Relaxed structures from a DFT study of these cases:
- Si vacancy in Mo3Si (Pm-3n)
- Mo on Si's site in Mo3Si (Pm-3n)
- interstitial Si in Mo3Si (Pm-3n)
- interstitial Mo in Mo3Si (Pm-3n)
- Mo vacancy in Mo3Si (Pm-3n)
- Si on Mo's site in Mo3Si (Pm-3n)

They can include metastable forms and reference structures, such as a clean host or a free molecule. Learned potentials proposed many of the starting structures, and made any amorphous part.

A periodic cell (Mo162Si55), relaxed in r2SCAN:
217
Lattice="14.6531 0 0 0 14.6531 0 0 0 14.6531" pbc="T T T"
Si 4.869 0.026 0.005
Mo 6.073 2.434 0.004
Mo 11.016 2.434 0.001
Mo 3.564 2.493 0.023
Si 4.992 4.882 0.049
Mo 8.564 7.333 0.003
Mo 1.275 7.404 0.018
Mo 3.728 7.433 0.033
Mo 6.14 7.354 0.011
Mo 13.427 7.403 0.005
Si 0.012 9.782 0
Si 4.915 9.807 0.009
Si 9.773 9.772 0.001
Mo 1.229 12.185 0.011
Mo 3.675 12.201 0.008
Mo 6.111 12.227 0.005
Mo 8.546 12.215 0.002
Mo 10.979 12.203 0
Mo 13.417 12.173 0.006
Si 14.471 5.156 0.148
Si 1.226 1.776 0.579
Mo 7.323 0.004 1.222
Mo 7.349 4.89 1.227
Mo 12.174 4.887 1.216
Mo 2.519 4.976 1.239
Mo 2.457 9.791 1.239
Mo 7.341 9.777 1.227
Mo 12.205 9.773 1.227
Mo 12.191 14.633 1.228
Mo 2.498 14.538 1.282
Mo 9.771 1.222 2.435
Si 7.326 2.444 2.433
Si 12.231 2.44 2.412
Mo 0.045 3.647 2.366
Mo 9.774 3.658 2.437
Mo 9.772 6.105 2.445
Si 12.213 7.325 2.443
Mo 9.774 8.546 2.446
Mo 9.768 10.989 2.446
Si 7.335 12.213 2.448
Si 12.2 12.202 2.447
Mo 9.763 13.431 2.441
Mo 4.899 1.214 2.456
Mo 14.609 1.154 2.532
Si 2.519 2.461 2.538
Mo 4.899 3.672 2.458
Mo 0.016 6.122 2.494
Mo 4.907 6.125 2.461
Si 7.341 7.332 2.452
Si 2.458 7.352 2.461
Mo 0.002 8.554 2.456
Mo 4.905 8.56 2.465
Mo 4.901 10.994 2.46
Mo 14.65 10.971 2.454
Si 2.45 12.174 2.476
Mo 4.904 13.424 2.463
Mo 14.646 13.386 2.478
Mo 7.331 0.002 3.664
Mo 2.446 4.897 3.675
Mo 7.335 4.883 3.669
Mo 12.224 4.875 3.654
Mo 2.452 9.766 3.68
Mo 7.335 9.771 3.67
Mo 12.21 9.762 3.665
Mo 2.45 14.619 3.707
Mo 12.193 14.634 3.669
Mo 1.214 2.434 4.885
Mo 3.674 2.436 4.908
Mo 6.11 2.441 4.892
Mo 8.546 2.439 4.88
Mo 10.982 2.437 4.864
Mo 13.423 2.435 4.877
Si 0.007 4.861 4.866
Si 4.885 4.887 4.892
Si 9.772 4.882 4.875
Mo 1.227 7.325 4.896
Mo 3.669 7.329 4.897
Mo 6.112 7.329 4.895
Mo 8.553 7.326 4.885
Mo 10.995 7.322 4.88
Mo 13.435 7.323 4.889
Si 0.002 9.759 4.899
Si 4.89 9.769 4.899
Si 9.771 9.765 4.886
Mo 1.221 12.193 4.905
Mo 3.667 12.204 4.904
Mo 6.108 12.209 4.897
Mo 8.547 12.208 4.888
Mo 10.987 12.2 4.887
Mo 13.428 12.194 4.892
Si 9.761 14.648 4.881
Si 14.646 14.623 4.912
Si 4.893 14.65 4.895
Mo 2.446 4.883 6.115
Mo 7.324 4.884 6.104
Mo 12.206 4.882 6.086
Mo 2.445 9.76 6.119
Mo 7.329 9.768 6.109
Mo 12.209 9.761 6.107
Mo 2.445 14.644 6.125
Mo 12.196 14.636 6.1
Mo 7.324 14.652 6.107
Mo 4.883 1.219 7.331
Mo 9.755 1.215 7.317
Mo 14.642 1.202 7.293
Si 2.434 2.443 7.315
Si 7.319 2.441 7.325
Si 12.183 2.433 7.281
Mo 4.885 3.665 7.331
Mo 9.754 3.661 7.309
Mo 14.639 3.651 7.298
Mo 4.884 6.106 7.332
Mo 9.765 6.105 7.315
Mo 14.648 6.103 7.303
Si 2.443 7.316 7.337
Si 7.329 7.328 7.323
Si 12.208 7.324 7.322
Mo -0.001 8.543 7.333
Mo 4.886 8.548 7.332
Mo 9.769 8.547 7.322
Mo 4.887 10.99 7.335
Mo 9.767 10.986 7.327
Mo 14.651 10.978 7.338
Si 2.441 12.202 7.338
Si 7.324 12.211 7.331
Si 12.206 12.198 7.326
Mo 4.884 13.432 7.335
Mo 9.76 13.426 7.323
Mo 14.646 13.416 7.328
Mo 7.319 4.887 8.543
Mo 12.19 4.884 8.517
Mo 7.328 9.773 8.548
Mo 12.21 9.763 8.548
Mo 2.438 14.645 8.55
Mo 12.193 14.632 8.534
Mo 7.318 14.651 8.549
Mo 2.441 4.876 8.57
Mo 2.445 9.764 8.553
Mo 1.177 2.425 9.702
Mo 3.652 2.444 9.742
Mo 10.956 2.428 9.741
Mo 13.369 2.397 9.653
Si 9.744 4.886 9.746
Si 14.649 4.928 9.671
Si 4.875 0.005 9.778
Mo 6.095 2.445 9.767
Mo 8.527 2.439 9.761
Si 4.871 4.89 9.776
Mo 1.221 7.325 9.77
Mo 3.675 7.327 9.77
Mo 6.114 7.337 9.756
Mo 8.549 7.333 9.76
Mo 10.983 7.338 9.758
Mo 13.422 7.326 9.769
Si 0.001 9.757 9.78
Si 4.888 9.775 9.769
Si 9.767 9.772 9.767
Mo 1.218 12.204 9.771
Mo 3.661 12.211 9.773
Mo 6.102 12.217 9.772
Mo 8.542 12.212 9.767
Mo 10.985 12.201 9.766
Mo 13.427 12.198 9.766
Si 9.753 14.644 9.762
Si 14.64 14.638 9.75
Mo 12.133 4.907 10.942
Mo 7.317 0.002 10.991
Mo 2.41 4.876 11.035
Mo 7.341 4.89 10.977
Mo 2.449 9.781 10.992
Mo 7.332 9.78 10.989
Mo 12.212 9.762 10.99
Mo 2.423 14.634 10.99
Mo 12.193 14.635 10.971
Mo 14.373 3.598 11.843
Mo 14.606 1.195 12.148
Si 2.532 2.364 12.071
Mo 4.882 1.231 12.221
Mo 9.747 1.215 12.204
Si 7.317 2.447 12.221
Si 12.122 2.399 12.204
Mo 4.92 3.705 12.202
Mo 9.755 3.664 12.198
Mo 0.03 6.041 12.232
Mo 9.762 6.115 12.204
Mo 4.978 6.16 12.182
Si 7.359 7.349 12.207
Si 12.224 7.32 12.207
Si 2.449 7.407 12.18
Mo 0.002 8.513 12.222
Mo 4.91 8.579 12.206
Mo 9.777 8.551 12.207
Mo 4.89 11.009 12.211
Mo 9.771 10.991 12.209
Mo 14.649 10.968 12.209
Si 2.437 12.217 12.22
Si 7.325 12.219 12.211
Si 12.21 12.202 12.206
Mo 4.878 13.441 12.217
Mo 9.758 13.427 12.208
Mo 14.651 13.408 12.2
Mo 7.314 0.004 13.435
Mo 7.347 4.897 13.425
Mo 12.174 4.891 13.394
Mo 2.461 9.792 13.44
Mo 7.342 9.786 13.433
Mo 12.205 9.77 13.429
Mo 2.433 14.631 13.448
Mo 12.193 14.628 13.423
Mo 2.784 5.185 13.457
Mo 1.13 3.52 13.754
Si 9.762 0.008 14.648
Mo 8.542 2.445 14.65
Mo 13.495 2.386 14.611
Si 9.77 4.874 14.643
Si 14.567 14.514 14.628
Mo 10.99 7.335 14.651

A periodic cell (Mo163Si54), relaxed in r2SCAN:
217
Lattice="14.6531 0 0 0 14.6531 0 0 0 14.6531" pbc="T T T"
Si 9.757 -0.001 0.02
Mo 3.661 2.427 0.002
Mo 6.112 2.447 0.009
Mo 8.559 2.448 0.002
Mo 11.006 2.435 0.001
Si 9.774 4.876 0.003
Si 14.586 5.019 0.001
Mo 8.553 7.316 0
Mo 10.985 7.324 -0.001
Si 0.02 9.757 -0.001
Si 9.774 9.755 0
Mo 10.975 12.192 -0.001
Mo 1.014 1.014 1.014
Mo 7.328 4.884 1.221
Mo 12.206 4.893 1.227
Mo 2.464 4.952 1.193
Mo 7.344 9.749 1.222
Mo 2.459 9.767 1.216
Mo 12.208 9.757 1.224
Mo 7.355 14.639 1.237
Mo 2.921 14.367 1.281
Mo 12.185 14.642 1.252
Si 7.343 2.438 2.445
Mo 0.002 3.661 2.427
Mo 4.894 3.653 2.44
Mo 0.009 6.112 2.447
Mo 4.893 6.099 2.441
Mo 9.766 6.106 2.447
Si 2.445 7.343 2.438
Si 7.332 7.317 2.443
Si 12.218 7.325 2.442
Mo 4.898 8.531 2.446
Mo 9.774 8.54 2.446
Mo 0.002 8.559 2.448
Mo 0.001 11.006 2.435
Mo 9.779 10.978 2.447
Si 12.212 12.205 2.445
Mo 4.952 1.193 2.464
Mo 9.767 1.216 2.459
Si 2.505 2.505 2.505
Si 12.136 2.483 2.455
Mo 9.758 3.668 2.452
Mo 4.916 10.96 2.456
Si 2.455 12.136 2.483
Si 7.373 12.181 2.451
Mo 5.016 13.371 2.498
Mo 9.769 13.418 2.45
Mo 14.647 13.449 2.476
Mo 14.367 1.281 2.921
Mo 2.427 0.002 3.661
Mo 2.44 4.894 3.653
Mo 7.323 4.882 3.665
Mo 12.207 4.897 3.68
Mo 2.452 9.758 3.668
Mo 7.336 9.754 3.668
Mo 12.214 9.766 3.662
Mo 7.361 14.646 3.688
Mo 12.127 14.623 3.71
Mo 3.653 2.44 4.894
Mo 6.099 2.441 4.893
Mo 8.531 2.446 4.898
Mo 10.96 2.456 4.916
Si 4.879 4.879 4.879
Si 9.76 4.891 4.891
Si 14.65 4.886 4.879
Mo 1.221 7.328 4.884
Mo 3.665 7.323 4.882
Mo 6.107 7.321 4.885
Mo 8.547 7.323 4.887
Mo 10.99 7.33 4.885
Mo 13.432 7.33 4.885
Si 0.003 9.774 4.876
Si 4.891 9.76 4.891
Si 9.771 9.759 4.888
Mo 1.227 12.206 4.893
Mo 3.68 12.207 4.897
Mo 6.12 12.196 4.907
Mo 8.551 12.198 4.898
Mo 10.984 12.192 4.898
Mo 13.421 12.201 4.887
Si 9.747 14.648 4.911
Si 4.879 14.65 4.886
Mo 1.193 2.464 4.952
Mo 13.371 2.498 5.016
Si 0.001 14.586 5.019
Mo 2.447 0.009 6.112
Mo 2.441 4.893 6.099
Mo 7.321 4.885 6.107
Mo 12.196 4.907 6.12
Mo 2.447 9.766 6.106
Mo 7.331 9.761 6.109
Mo 12.211 9.765 6.105
Mo 7.322 14.649 6.118
Mo 12.18 14.647 6.133
Mo 4.884 1.221 7.328
Mo 9.749 1.222 7.344
Si 2.438 2.445 7.343
Si 7.317 2.443 7.332
Mo 4.882 3.665 7.323
Mo 9.754 3.668 7.336
Mo 4.885 6.107 7.321
Mo 9.761 6.109 7.331
Mo 14.649 6.118 7.322
Si 2.443 7.332 7.317
Si 7.325 7.325 7.325
Si 12.207 7.336 7.327
Mo 4.887 8.547 7.323
Mo 9.767 8.547 7.327
Mo 0 8.553 7.316
Mo -0.001 10.985 7.324
Mo 4.885 10.99 7.33
Mo 9.767 10.987 7.332
Si 2.442 12.218 7.325
Si 7.327 12.207 7.336
Si 12.206 12.204 7.328
Mo 4.885 13.432 7.33
Mo 9.761 13.428 7.339
Mo 14.639 1.237 7.355
Si 12.181 2.451 7.373
Mo 14.646 3.688 7.361
Mo 14.646 13.426 7.357
Mo 2.446 4.898 8.531
Mo 7.323 4.887 8.547
Mo 2.446 9.774 8.54
Mo 7.327 9.767 8.547
Mo 12.207 9.768 8.546
Mo 2.448 0.002 8.559
Mo 7.316 0 8.553
Mo 12.198 4.898 8.551
Mo 12.196 14.65 8.557
Si 14.648 4.911 9.747
Mo 1.222 7.344 9.749
Si -0.001 0.02 9.757
Si 4.876 0.003 9.774
Si 9.755 0 9.774
Mo 6.106 2.447 9.766
Mo 8.54 2.446 9.774
Mo 10.978 2.447 9.779
Mo 1.216 2.459 9.767
Mo 3.668 2.452 9.758
Mo 13.418 2.45 9.769
Si 4.891 4.891 9.76
Si 9.759 4.888 9.771
Mo 3.668 7.336 9.754
Mo 6.109 7.331 9.761
Mo 8.547 7.327 9.767
Mo 10.987 7.332 9.767
Mo 13.428 7.339 9.761
Si 0 9.774 9.755
Si 4.888 9.771 9.759
Si 9.768 9.768 9.768
Mo 1.224 12.208 9.757
Mo 3.662 12.214 9.766
Mo 6.105 12.211 9.765
Mo 8.546 12.207 9.768
Mo 10.987 12.207 9.768
Mo 13.426 12.202 9.753
Mo 2.435 0.001 11.006
Mo 7.324 -0.001 10.985
Mo 12.192 -0.001 10.975
Mo 2.456 4.916 10.96
Mo 7.33 4.885 10.99
Mo 12.192 4.898 10.984
Mo 2.447 9.779 10.978
Mo 7.332 9.767 10.987
Mo 12.207 9.768 10.987
Si 2.483 2.455 12.136
Mo 14.623 3.71 12.127
Mo 14.647 13.407 12.105
Mo 4.893 1.227 12.206
Mo 9.757 1.224 12.208
Mo 14.642 1.252 12.185
Si 7.325 2.442 12.218
Si 12.205 2.445 12.212
Mo 4.897 3.68 12.207
Mo 9.766 3.662 12.214
Mo 4.907 6.12 12.196
Mo 9.765 6.105 12.211
Mo 14.647 6.133 12.18
Si 7.336 7.327 12.207
Si 12.204 7.328 12.206
Si 2.451 7.373 12.181
Mo 9.768 8.546 12.207
Mo 4.898 8.551 12.198
Mo 14.65 8.557 12.196
Mo -0.001 10.975 12.192
Mo 4.898 10.984 12.192
Mo 9.768 10.987 12.207
Si 2.445 12.212 12.205
Si 7.328 12.206 12.204
Si 12.201 12.201 12.201
Mo 4.887 13.421 12.201
Mo 9.753 13.426 12.202
Mo 7.33 4.885 13.432
Mo 12.201 4.887 13.421
Mo 2.498 5.016 13.371
Mo 2.45 9.769 13.418
Mo 7.339 9.761 13.428
Mo 12.202 9.753 13.426
Mo 2.476 14.647 13.449
Mo 7.357 14.646 13.426
Mo 12.105 14.647 13.407
Mo 1.281 2.921 14.367
Si 14.351 14.351 14.351
Si 5.019 0.001 14.586
Mo 13.449 2.476 14.647
Mo 6.118 7.322 14.649
Mo 1.237 7.355 14.639
Mo 3.688 7.361 14.646
Mo 13.426 7.357 14.646
Si 4.911 9.747 14.648
Mo 3.71 12.127 14.623
Mo 13.407 12.105 14.647
Mo 1.252 12.185 14.642
Mo 6.133 12.18 14.647
Si 4.886 4.879 14.65
Mo 8.557 12.196 14.65

A periodic cell (Mo163Si54), relaxed in r2SCAN:
217
Lattice="14.6531 0 0 0 14.6531 0 0 0 14.6531" pbc="T T T"
Si 4.889 -0.001 0.004
Mo 1.221 2.438 0.009
Mo 3.672 2.446 0.006
Mo 6.112 2.429 0.017
Mo 8.545 2.427 0.012
Mo 10.977 2.42 0.016
Mo 13.416 2.428 0.007
Si 9.732 4.875 0.026
Mo 1.187 7.346 0.05
Mo 6.11 7.325 0.017
Mo 8.533 7.329 0.013
Mo 10.957 7.331 0.027
Si 4.892 9.776 0.007
Si 9.767 9.773 0.005
Mo 1.219 12.215 0.001
Mo 3.668 12.221 0.005
Mo 6.107 12.21 0.002
Mo 8.55 12.208 0.003
Mo 10.992 12.209 -0.001
Si 9.768 14.641 0.002
Si 14.637 4.853 0.085
Mo 3.674 7.335 0.076
Mo 13.378 7.358 0.088
Mo 2.444 0.002 1.221
Mo 2.434 4.895 1.199
Mo 7.315 4.879 1.231
Mo 12.177 4.87 1.25
Mo 2.441 9.786 1.226
Mo 7.326 9.771 1.223
Mo 12.198 9.786 1.227
Mo 7.328 14.646 1.223
Mo 12.209 14.646 1.22
Mo 4.883 1.223 2.441
Mo 9.764 1.216 2.448
Mo 14.647 1.217 2.442
Si 7.324 2.438 2.449
Si 2.437 2.452 2.434
Mo 4.881 3.665 2.44
Mo 4.886 6.104 2.446
Mo 9.755 8.55 2.449
Mo 14.642 8.565 2.447
Mo 4.886 10.992 2.441
Mo 9.762 10.991 2.443
Mo 14.647 11 2.431
Si 2.443 12.223 2.436
Si 7.326 12.21 2.441
Si 12.207 12.218 2.44
Mo 4.887 13.434 2.439
Mo 9.766 13.431 2.443
Mo 14.65 13.437 2.433
Si 12.204 2.436 2.45
Mo 9.758 3.658 2.454
Mo 14.642 3.658 2.455
Mo 9.747 6.103 2.461
Mo 14.632 6.115 2.45
Si 2.426 7.328 2.453
Si 7.32 7.327 2.454
Si 12.183 7.331 2.466
Mo 4.889 8.552 2.452
Mo 2.44 4.883 3.645
Mo 2.444 9.782 3.649
Mo 2.442 0.01 3.656
Mo 12.207 0.002 3.663
Mo 7.318 4.882 3.669
Mo 12.197 4.882 3.679
Mo 7.324 9.771 3.665
Mo 12.196 9.781 3.66
Mo 7.327 14.651 3.662
Si 14.644 9.794 4.847
Si 4.887 -0.001 4.872
Si 9.769 0 4.884
Si 14.651 0.008 4.879
Mo 1.222 2.439 4.875
Mo 3.663 2.445 4.875
Mo 6.104 2.441 4.877
Mo 8.547 2.439 4.886
Mo 10.987 2.441 4.887
Mo 13.427 2.438 4.88
Si 4.876 4.885 4.884
Si 9.763 4.882 4.892
Si 14.649 4.892 4.87
Mo 1.21 7.343 4.862
Mo 3.667 7.331 4.86
Mo 6.105 7.328 4.886
Mo 8.54 7.326 4.895
Mo 10.975 7.329 4.887
Mo 13.408 7.341 4.859
Si 4.888 9.773 4.883
Si 9.757 9.771 4.884
Mo 1.219 12.229 4.863
Mo 3.665 12.217 4.871
Mo 6.107 12.212 4.878
Mo 8.546 12.212 4.882
Mo 10.985 12.217 4.88
Mo 13.427 12.223 4.874
Mo 2.445 0.003 6.091
Mo 12.209 0.003 6.103
Mo 2.437 4.886 6.093
Mo 7.326 4.879 6.101
Mo 12.204 4.887 6.112
Mo 2.447 9.796 6.073
Mo 7.325 9.767 6.108
Mo 12.188 9.785 6.092
Mo 7.332 14.648 6.101
Si 2.502 7.336 7.22
Mo 14.616 8.601 7.218
Mo 0.002 1.228 7.319
Mo 4.901 1.208 7.304
Mo 9.772 1.218 7.325
Si 2.45 2.436 7.317
Si 7.335 2.435 7.32
Si 12.213 2.444 7.328
Mo 4.892 3.648 7.312
Mo 0.002 3.665 7.287
Mo 9.764 3.658 7.323
Mo 4.893 6.105 7.322
Mo 9.759 6.107 7.324
Mo 14.637 6.138 7.266
Si 7.319 7.321 7.337
Si 12.202 7.334 7.32
Mo 9.76 8.548 7.33
Mo 4.89 8.556 7.331
Mo 4.902 10.996 7.314
Mo 9.762 10.989 7.325
Mo 14.638 11.019 7.292
Si 2.447 12.235 7.298
Si 7.334 12.209 7.322
Si 12.204 12.219 7.319
Mo 4.896 13.429 7.312
Mo 9.77 13.432 7.323
Mo 14.651 13.448 7.313
Mo 2.474 4.889 8.513
Mo 7.34 4.874 8.543
Mo 12.171 4.887 8.55
Mo 7.325 9.765 8.549
Mo 12.196 9.776 8.532
Mo 2.474 9.857 8.494
Mo 2.457 14.628 8.524
Mo 7.339 14.642 8.542
Mo 12.207 14.649 8.543
Mo 1.172 7.63 9.357
Mo 3.716 2.334 9.731
Si 4.97 4.868 9.737
Mo 1.231 12.219 9.748
Mo 1.254 2.381 9.753
Mo 6.134 2.408 9.754
Mo 8.563 2.429 9.767
Mo 10.996 2.435 9.771
Mo 13.434 2.402 9.771
Mo 0.016 4.9 9.784
Si 9.754 4.881 9.777
Mo 3.608 7.288 9.799
Mo 6.083 7.318 9.779
Mo 8.529 7.324 9.767
Mo 10.977 7.322 9.77
Mo 13.398 7.358 9.773
Si 4.881 9.748 9.767
Si 9.768 9.76 9.769
Si 14.622 9.854 9.753
Mo 3.681 12.215 9.758
Mo 6.116 12.2 9.763
Mo 8.553 12.202 9.766
Mo 10.985 12.21 9.763
Mo 13.427 12.224 9.758
Si 0.008 14.639 9.765
Si 4.91 14.616 9.76
Si 9.777 14.648 9.766
Mo 2.746 4.472 10.941
Mo 7.335 4.863 10.999
Mo 12.15 4.869 11.022
Mo 2.462 9.818 10.955
Mo 7.331 9.77 10.988
Mo 12.206 9.778 10.99
Mo 2.458 14.631 10.979
Mo 7.345 14.632 10.988
Mo 12.208 14.644 10.991
Si 1.407 6.291 11.176
Mo 0.002 1.209 12.206
Mo 4.912 1.189 12.216
Mo 9.772 1.206 12.214
Si 7.351 2.414 12.215
Si 12.205 2.433 12.219
Mo 0.004 3.629 12.242
Mo 4.973 3.609 12.242
Mo 9.743 3.64 12.226
Mo 4.934 6.071 12.231
Mo 9.746 6.094 12.227
Si 7.337 7.31 12.213
Si 12.104 7.386 12.22
Mo 0.03 8.492 12.172
Mo 4.96 8.559 12.219
Mo 9.745 8.552 12.216
Mo 0.011 10.968 12.203
Mo 4.902 10.995 12.209
Mo 9.771 10.99 12.212
Si 2.444 12.222 12.194
Si 7.339 12.204 12.211
Si 12.221 12.203 12.206
Mo -0.001 13.414 12.208
Mo 4.898 13.418 12.213
Mo 9.779 13.425 12.211
Si 2.452 2.336 12.27
Mo 14.241 6.056 12.514
Si 2.693 7.577 12.462
Mo 2.404 4.914 13.376
Mo 7.331 4.873 13.45
Mo 2.451 9.845 13.443
Mo 7.337 9.773 13.437
Mo 12.215 9.775 13.441
Mo 2.447 14.629 13.436
Mo 7.333 14.64 13.434
Mo 12.214 14.644 13.432
Mo 12.102 4.847 13.485
Si 0.001 0 14.645
Si 4.864 4.883 14.65
Si 14.651 9.765 14.633
Mo 13.434 12.209 14.65

A periodic cell (Mo162Si53), relaxed in r2SCAN:
215
Lattice="14.6531 0 0 0 14.6531 0 0 0 14.6531" pbc="T T T"
Si 4.86 0 0
Si 9.793 0 0
Mo 1.209 2.417 0
Mo 3.653 2.443 0
Mo 6.102 2.437 0
Mo 8.551 2.437 0
Mo 11 2.443 0
Mo 13.444 2.417 0
Si 0 4.86 0
Si 4.884 4.882 0
Si 9.769 4.882 0
Mo 1.22 7.327 0
Mo 3.662 7.327 0
Mo 6.105 7.327 0
Mo 8.548 7.327 0
Mo 10.992 7.327 0
Mo 13.433 7.327 0
Si 0 9.793 0
Si 4.884 9.771 0
Si 9.769 9.771 0
Mo 1.209 12.236 0
Mo 3.653 12.21 0
Mo 6.102 12.216 0
Mo 8.551 12.216 0
Mo 11 12.21 0
Mo 13.444 12.236 0
Mo 2.417 0 1.209
Mo 7.327 0 1.22
Mo 12.236 0 1.209
Mo 2.442 4.883 1.221
Mo 7.327 4.883 1.221
Mo 12.211 4.883 1.221
Mo 2.442 9.77 1.221
Mo 7.327 9.77 1.221
Mo 12.211 9.77 1.221
Mo 0 1.209 2.417
Mo 4.883 1.221 2.442
Mo 9.77 1.221 2.442
Si 2.439 2.439 2.439
Si 7.327 2.441 2.44
Si 12.214 2.439 2.439
Mo 0 3.653 2.443
Mo 4.884 3.663 2.442
Mo 9.769 3.663 2.442
Mo 0 6.102 2.437
Mo 4.884 6.106 2.441
Mo 9.769 6.106 2.441
Si 2.44 7.327 2.441
Si 7.327 7.327 2.442
Si 12.213 7.327 2.441
Mo 4.884 8.547 2.441
Mo 9.769 8.547 2.441
Mo 0 8.551 2.437
Mo 0 11 2.443
Mo 4.884 10.99 2.442
Mo 9.769 10.99 2.442
Si 2.439 12.214 2.439
Si 7.327 12.212 2.44
Si 12.214 12.214 2.439
Mo 0 13.444 2.417
Mo 4.883 13.432 2.442
Mo 9.77 13.432 2.442
Mo 2.443 0 3.653
Mo 7.327 0 3.662
Mo 12.21 0 3.653
Mo 2.442 4.884 3.663
Mo 7.327 4.884 3.663
Mo 12.211 4.884 3.663
Mo 2.442 9.769 3.663
Mo 7.327 9.769 3.663
Mo 12.211 9.769 3.663
Si 0 0 4.86
Si 4.882 0 4.884
Si 9.771 0 4.884
Mo 1.221 2.442 4.883
Mo 3.663 2.442 4.884
Mo 6.106 2.441 4.884
Mo 8.547 2.441 4.884
Mo 10.99 2.442 4.884
Mo 13.432 2.442 4.883
Si 0 4.884 4.882
Si 4.884 4.884 4.884
Si 9.769 4.884 4.884
Mo 1.221 7.327 4.883
Mo 3.663 7.327 4.884
Mo 6.105 7.327 4.884
Mo 8.548 7.327 4.884
Mo 10.99 7.327 4.884
Mo 13.432 7.327 4.883
Si 0 9.769 4.882
Si 4.884 9.769 4.884
Si 9.769 9.769 4.884
Mo 1.221 12.211 4.883
Mo 3.663 12.211 4.884
Mo 6.106 12.212 4.884
Mo 8.547 12.212 4.884
Mo 10.99 12.211 4.884
Mo 13.432 12.211 4.883
Mo 2.437 0 6.102
Mo 7.327 0 6.105
Mo 12.216 0 6.102
Mo 2.441 4.884 6.106
Mo 7.327 4.884 6.105
Mo 12.212 4.884 6.106
Mo 2.441 9.769 6.106
Mo 7.327 9.769 6.105
Mo 12.212 9.769 6.106
Mo 0 1.22 7.327
Mo 4.883 1.221 7.327
Mo 9.77 1.221 7.327
Si 2.441 2.44 7.327
Si 7.327 2.442 7.327
Si 12.212 2.44 7.327
Mo 0 3.662 7.327
Mo 4.884 3.663 7.327
Mo 9.769 3.663 7.327
Mo 0 6.105 7.327
Mo 4.884 6.105 7.327
Mo 9.769 6.105 7.327
Si 2.442 7.327 7.327
Si 7.327 7.327 7.327
Si 12.211 7.327 7.327
Mo 0 8.548 7.327
Mo 4.884 8.548 7.327
Mo 9.769 8.548 7.327
Mo 0 10.992 7.327
Mo 4.884 10.99 7.327
Mo 9.769 10.99 7.327
Si 2.441 12.213 7.327
Si 7.327 12.211 7.327
Si 12.212 12.213 7.327
Mo 0 13.433 7.327
Mo 4.883 13.432 7.327
Mo 9.77 13.432 7.327
Mo 7.327 0 8.548
Mo 2.441 4.884 8.547
Mo 7.327 4.884 8.548
Mo 12.212 4.884 8.547
Mo 2.441 9.769 8.547
Mo 7.327 9.769 8.548
Mo 12.212 9.769 8.547
Mo 2.437 0 8.551
Mo 12.216 0 8.551
Si 0 0 9.793
Si 4.882 0 9.769
Si 9.771 0 9.769
Mo 1.221 2.442 9.77
Mo 3.663 2.442 9.769
Mo 6.106 2.441 9.769
Mo 8.547 2.441 9.769
Mo 10.99 2.442 9.769
Mo 13.432 2.442 9.77
Si 0 4.884 9.771
Si 4.884 4.884 9.769
Si 9.769 4.884 9.769
Mo 1.221 7.327 9.77
Mo 3.663 7.327 9.769
Mo 6.105 7.327 9.769
Mo 8.548 7.327 9.769
Mo 10.99 7.327 9.769
Mo 13.432 7.327 9.77
Si 0 9.769 9.771
Si 4.884 9.769 9.769
Si 9.769 9.769 9.769
Mo 1.221 12.211 9.77
Mo 3.663 12.211 9.769
Mo 6.106 12.212 9.769
Mo 8.547 12.212 9.769
Mo 10.99 12.211 9.769
Mo 13.432 12.211 9.77
Mo 2.443 0 11
Mo 7.327 0 10.992
Mo 12.21 0 11
Mo 2.442 4.884 10.99
Mo 7.327 4.884 10.99
Mo 12.211 4.884 10.99
Mo 2.442 9.769 10.99
Mo 7.327 9.769 10.99
Mo 12.211 9.769 10.99
Mo 0 1.209 12.236
Mo 4.883 1.221 12.211
Mo 9.77 1.221 12.211
Si 2.439 2.439 12.214
Si 7.327 2.441 12.213
Si 12.214 2.439 12.214
Mo 0 3.653 12.21
Mo 4.884 3.663 12.211
Mo 9.769 3.663 12.211
Mo 0 6.102 12.216
Mo 4.884 6.106 12.212
Mo 9.769 6.106 12.212
Si 2.44 7.327 12.212
Si 7.327 7.327 12.211
Si 12.213 7.327 12.212
Mo 4.884 8.547 12.212
Mo 9.769 8.547 12.212
Mo 0 8.551 12.216
Mo 0 11 12.21
Mo 4.884 10.99 12.211
Mo 9.769 10.99 12.211
Si 2.439 12.214 12.214
Si 7.327 12.212 12.213
Si 12.214 12.214 12.214
Mo 0 13.444 12.236
Mo 4.883 13.432 12.211
Mo 9.77 13.432 12.211
Mo 2.417 0 13.444
Mo 7.327 0 13.433
Mo 12.236 0 13.444
Mo 2.442 4.883 13.432
Mo 7.327 4.883 13.432
Mo 12.211 4.883 13.432
Mo 2.442 9.77 13.432
Mo 7.327 9.77 13.432
Mo 12.211 9.77 13.432
